Relaxed structures from a DFT study of N at the Σ5 (310)[001] symmetric tilt grain boundary in fcc Ir

They can include metastable forms and reference structures, such as a clean host or a free molecule. Learned potentials proposed many of the starting structures, and made any amorphous part.

A slab (Ir176), relaxed in r2SCAN with the first 24 atoms held:
176
Lattice="7.69 6.0794 0 -7.69 6.0794 0 0 0 39.18" pbc="T T F"
Ir -0.961 1.838 17.777
Ir -4.806 7.916 17.777
Ir -0.96 7.917 17.777
Ir 2.884 7.917 17.777
Ir -2.883 3.642 18.5
Ir 0.962 3.641 18.5
Ir -2.883 9.721 18.5
Ir 0.962 9.721 18.5
Ir -4.806 5.579 18.999
Ir -0.961 5.579 18.999
Ir 2.884 5.579 18.999
Ir 6.73 5.579 18.999
Ir -0.961 2.539 20.18
Ir 2.884 2.539 20.18
Ir -0.96 8.618 20.18
Ir 2.884 8.618 20.18
Ir -6.728 6.681 20.678
Ir -2.883 6.681 20.678
Ir 0.962 6.681 20.678
Ir 4.807 6.681 20.678
Ir -4.806 4.878 21.401
Ir -0.961 4.878 21.401
Ir 2.884 4.877 21.401
Ir -0.96 10.957 21.401
Ir -2.887 3.673 6.49
Ir 0.957 3.673 6.49
Ir -2.887 9.753 6.49
Ir 0.958 9.753 6.49
Ir -4.809 5.446 7.029
Ir -0.964 5.446 7.029
Ir 2.881 5.446 7.029
Ir 6.725 5.446 7.029
Ir 0.959 1.215 7.559
Ir -2.886 7.294 7.559
Ir 0.959 7.294 7.559
Ir 4.804 7.294 7.559
Ir -0.964 3.027 8.088
Ir 2.88 3.027 8.088
Ir -0.964 9.107 8.088
Ir 2.88 9.107 8.088
Ir -2.885 4.901 8.759
Ir 0.96 4.901 8.759
Ir 4.805 4.901 8.759
Ir 0.96 10.98 8.759
Ir -4.807 6.737 9.355
Ir -0.962 6.737 9.355
Ir 2.883 6.737 9.355
Ir 6.728 6.737 9.355
Ir -2.884 2.441 9.96
Ir 0.961 2.441 9.96
Ir -2.884 8.52 9.96
Ir 0.96 8.52 9.96
Ir -4.807 4.263 10.563
Ir -0.962 4.263 10.563
Ir 2.883 4.263 10.563
Ir -0.962 10.343 10.563
Ir -6.73 6.093 11.166
Ir -2.885 6.093 11.166
Ir 0.96 6.093 11.166
Ir 4.805 6.093 11.166
Ir -0.963 1.834 11.796
Ir -4.808 7.914 11.796
Ir -0.963 7.913 11.796
Ir 2.882 7.913 11.796
Ir -2.885 3.656 12.393
Ir 0.96 3.656 12.393
Ir -2.885 9.736 12.393
Ir 0.96 9.736 12.393
Ir -4.806 5.467 12.983
Ir -0.961 5.467 12.983
Ir 2.884 5.467 12.983
Ir 6.729 5.467 12.983
Ir 0.96 1.23 13.616
Ir -2.884 7.31 13.616
Ir 0.961 7.31 13.616
Ir 4.806 7.31 13.616
Ir -0.962 3.045 14.23
Ir 2.883 3.045 14.23
Ir -0.962 9.124 14.23
Ir 2.883 9.124 14.23
Ir -2.885 4.873 14.826
Ir 0.96 4.873 14.826
Ir 4.805 4.873 14.826
Ir 0.96 10.952 14.826
Ir -4.806 6.686 15.397
Ir -0.961 6.686 15.398
Ir 2.884 6.686 15.398
Ir 6.729 6.686 15.398
Ir -2.884 2.423 16.051
Ir 0.961 2.423 16.051
Ir -2.884 8.502 16.051
Ir 0.961 8.502 16.051
Ir -4.806 4.273 16.672
Ir -0.961 4.273 16.672
Ir 2.884 4.273 16.672
Ir -0.961 10.353 16.672
Ir -6.729 6.066 17.274
Ir -2.884 6.066 17.275
Ir 0.961 6.066 17.275
Ir 4.806 6.066 17.275
Ir -2.884 3.026 21.904
Ir 0.961 3.026 21.904
Ir -2.883 9.105 21.904
Ir 0.962 9.105 21.904
Ir -0.961 1.233 22.507
Ir -4.805 7.312 22.507
Ir -0.96 7.312 22.507
Ir 2.885 7.312 22.507
Ir -6.729 5.461 23.128
Ir -2.884 5.461 23.127
Ir 0.961 5.461 23.127
Ir 4.806 5.461 23.127
Ir -0.961 3.645 23.781
Ir 2.884 3.645 23.781
Ir -0.961 9.724 23.781
Ir 2.884 9.724 23.781
Ir 0.961 1.831 24.352
Ir -2.884 7.91 24.352
Ir 0.961 7.91 24.352
Ir 4.805 7.91 24.352
Ir -4.806 6.082 24.948
Ir -0.961 6.082 24.948
Ir 2.883 6.082 24.948
Ir 6.728 6.082 24.948
Ir -2.884 4.267 25.563
Ir 0.961 4.267 25.563
Ir 4.806 4.267 25.563
Ir 0.961 10.347 25.563
Ir -0.961 2.424 26.195
Ir 2.884 2.424 26.195
Ir -0.961 8.504 26.195
Ir 2.884 8.504 26.195
Ir -6.729 6.693 26.785
Ir -2.884 6.692 26.785
Ir 0.961 6.692 26.785
Ir 4.806 6.692 26.785
Ir -4.807 4.87 27.383
Ir -0.962 4.87 27.383
Ir 2.883 4.87 27.383
Ir -0.962 10.95 27.383
Ir -2.884 3.05 28.012
Ir 0.961 3.05 28.012
Ir -2.884 9.129 28.012
Ir 0.961 9.129 28.012
Ir -0.961 1.22 28.616
Ir -4.806 7.299 28.616
Ir -0.961 7.299 28.616
Ir 2.884 7.299 28.616
Ir -6.729 5.476 29.218
Ir -2.884 5.476 29.218
Ir 0.961 5.476 29.218
Ir 4.806 5.476 29.218
Ir -0.961 3.693 29.823
Ir 2.884 3.693 29.823
Ir -0.961 9.773 29.824
Ir 2.884 9.773 29.824
Ir 0.961 1.857 30.419
Ir -2.884 7.936 30.419
Ir 0.961 7.936 30.419
Ir 4.806 7.936 30.419
Ir -4.809 6.063 31.091
Ir -0.964 6.063 31.09
Ir 2.882 6.062 31.09
Ir 6.726 6.063 31.09
Ir 0.96 4.25 31.62
Ir -2.885 4.25 31.619
Ir 4.805 4.25 31.62
Ir 0.96 10.329 31.62
Ir -0.964 2.402 32.149
Ir 2.881 2.402 32.149
Ir -0.964 8.481 32.149
Ir 2.882 8.481 32.149
Ir -6.732 6.708 32.689
Ir -2.886 6.709 32.689
Ir 0.958 6.707 32.688
Ir 4.803 6.709 32.689

A slab (Ir176N), relaxed in r2SCAN with the first 24 atoms held:
177
Lattice="7.69 6.0794 0 -7.69 6.0794 0 0 0 39.18" pbc="T T F"
Ir -0.961 1.838 17.777
Ir -4.806 7.916 17.777
Ir -0.96 7.917 17.777
Ir 2.884 7.917 17.777
Ir -2.883 3.642 18.5
Ir 0.962 3.641 18.5
Ir -2.883 9.721 18.5
Ir 0.962 9.721 18.5
Ir -4.806 5.579 18.999
Ir -0.961 5.579 18.999
Ir 2.884 5.579 18.999
Ir 6.73 5.579 18.999
Ir -0.961 2.539 20.18
Ir 2.884 2.539 20.18
Ir -0.96 8.618 20.18
Ir 2.884 8.618 20.18
Ir -6.728 6.681 20.678
Ir -2.883 6.681 20.678
Ir 0.962 6.681 20.678
Ir 4.807 6.681 20.678
Ir -4.806 4.878 21.401
Ir -0.961 4.878 21.401
Ir 2.884 4.877 21.401
Ir -0.96 10.957 21.401
Ir -2.887 3.671 6.49
Ir 0.958 3.671 6.49
Ir -2.888 9.751 6.49
Ir 0.958 9.751 6.49
Ir -4.81 5.444 7.029
Ir -0.964 5.444 7.029
Ir 2.881 5.444 7.029
Ir 6.725 5.444 7.029
Ir 0.959 1.213 7.559
Ir -2.886 7.292 7.559
Ir 0.959 7.292 7.559
Ir 4.804 7.292 7.559
Ir -0.964 3.026 8.088
Ir 2.881 3.026 8.088
Ir -0.964 9.105 8.088
Ir 2.881 9.105 8.088
Ir -2.885 4.899 8.759
Ir 0.96 4.899 8.759
Ir 4.805 4.899 8.759
Ir 0.96 10.978 8.759
Ir -4.807 6.736 9.355
Ir -0.962 6.736 9.355
Ir 2.883 6.736 9.355
Ir 6.728 6.736 9.355
Ir -2.884 2.439 9.96
Ir 0.961 2.439 9.96
Ir -2.884 8.518 9.96
Ir 0.961 8.518 9.96
Ir -4.807 4.262 10.563
Ir -0.962 4.261 10.563
Ir 2.883 4.261 10.563
Ir -0.962 10.341 10.563
Ir -6.73 6.092 11.166
Ir -2.885 6.092 11.166
Ir 0.96 6.091 11.166
Ir 4.805 6.092 11.166
Ir -0.963 1.833 11.796
Ir -4.808 7.912 11.796
Ir -0.963 7.912 11.796
Ir 2.882 7.912 11.796
Ir -2.885 3.655 12.393
Ir 0.96 3.655 12.393
Ir -2.885 9.734 12.393
Ir 0.96 9.734 12.393
Ir -4.806 5.465 12.983
Ir -0.961 5.466 12.983
Ir 2.884 5.466 12.983
Ir 6.729 5.466 12.983
Ir 0.96 1.229 13.616
Ir -2.885 7.309 13.616
Ir 0.96 7.309 13.616
Ir 4.806 7.309 13.616
Ir -0.962 3.044 14.23
Ir 2.883 3.044 14.23
Ir -0.962 9.123 14.23
Ir 2.883 9.123 14.23
Ir -2.885 4.872 14.827
Ir 0.96 4.872 14.826
Ir 4.805 4.872 14.826
Ir 0.96 10.951 14.826
Ir -4.806 6.685 15.397
Ir -0.961 6.685 15.398
Ir 2.884 6.685 15.398
Ir 6.729 6.685 15.398
Ir -2.884 2.422 16.051
Ir 0.961 2.422 16.051
Ir -2.884 8.501 16.051
Ir 0.961 8.501 16.051
Ir -4.806 4.273 16.672
Ir -0.96 4.273 16.672
Ir 2.884 4.273 16.672
Ir -0.961 10.352 16.672
Ir -6.729 6.066 17.274
Ir -2.884 6.066 17.275
Ir 0.961 6.066 17.275
Ir 4.807 6.066 17.275
Ir -2.883 3.027 21.903
Ir 0.961 3.027 21.904
Ir -2.883 9.104 21.906
Ir 0.962 9.107 21.904
Ir -0.961 1.234 22.507
Ir -4.805 7.313 22.505
Ir -0.96 7.313 22.505
Ir 2.885 7.314 22.507
Ir -6.729 5.461 23.128
Ir -2.884 5.462 23.124
Ir 0.962 5.462 23.127
Ir 4.806 5.463 23.127
Ir -0.961 3.647 23.781
Ir 2.884 3.646 23.782
Ir -0.961 9.725 23.782
Ir 2.883 9.726 23.781
Ir 0.961 1.832 24.352
Ir -2.884 7.91 24.354
Ir 0.961 7.911 24.352
Ir 4.806 7.913 24.353
Ir -4.804 6.083 24.948
Ir -0.965 6.084 24.948
Ir 2.883 6.084 24.947
Ir 6.729 6.084 24.948
Ir -2.884 4.269 25.562
Ir 0.961 4.271 25.561
Ir 4.806 4.27 25.562
Ir 0.96 10.35 25.561
Ir -0.961 2.425 26.194
Ir 2.878 2.431 26.199
Ir -0.956 8.51 26.198
Ir 2.884 8.503 26.194
Ir -6.725 6.694 26.786
Ir -2.885 6.702 26.779
Ir 0.956 6.694 26.786
Ir 4.806 6.694 26.784
Ir -4.802 4.87 27.383
Ir -0.968 4.871 27.383
Ir 2.877 4.873 27.382
Ir -0.959 10.951 27.383
Ir -2.885 3.055 28.015
Ir 0.951 3.051 28.019
Ir -2.885 9.138 28.013
Ir 0.969 9.131 28.019
Ir -0.957 1.22 28.618
Ir -4.801 7.304 28.61
Ir -0.968 7.303 28.61
Ir 2.878 7.3 28.62
Ir -6.723 5.488 29.218
Ir -2.885 5.474 29.218
Ir 0.955 5.488 29.217
Ir 4.806 5.474 29.217
Ir -0.957 3.7 29.813
Ir 2.879 3.696 29.824
Ir -0.958 9.775 29.824
Ir 2.878 9.779 29.812
Ir 0.949 1.869 30.437
Ir -2.884 7.937 30.405
Ir 0.969 7.948 30.439
Ir 4.806 7.904 30.361
Ir -4.803 6.072 31.084
Ir -0.97 6.071 31.086
Ir 2.857 6.055 31.08
Ir 6.752 6.056 31.078
Ir 4.804 4.249 31.626
Ir 0.951 4.256 31.618
Ir 0.969 10.335 31.619
Ir -2.886 4.315 31.739
Ir 2.88 2.416 32.149
Ir -0.963 8.497 32.15
Ir -1.042 2.4 32.222
Ir 2.962 8.481 32.221
Ir 4.806 6.612 32.669
Ir -6.729 6.731 32.695
Ir 0.957 6.73 32.696
Ir -2.888 6.778 32.7
N -2.884 2.849 33.045
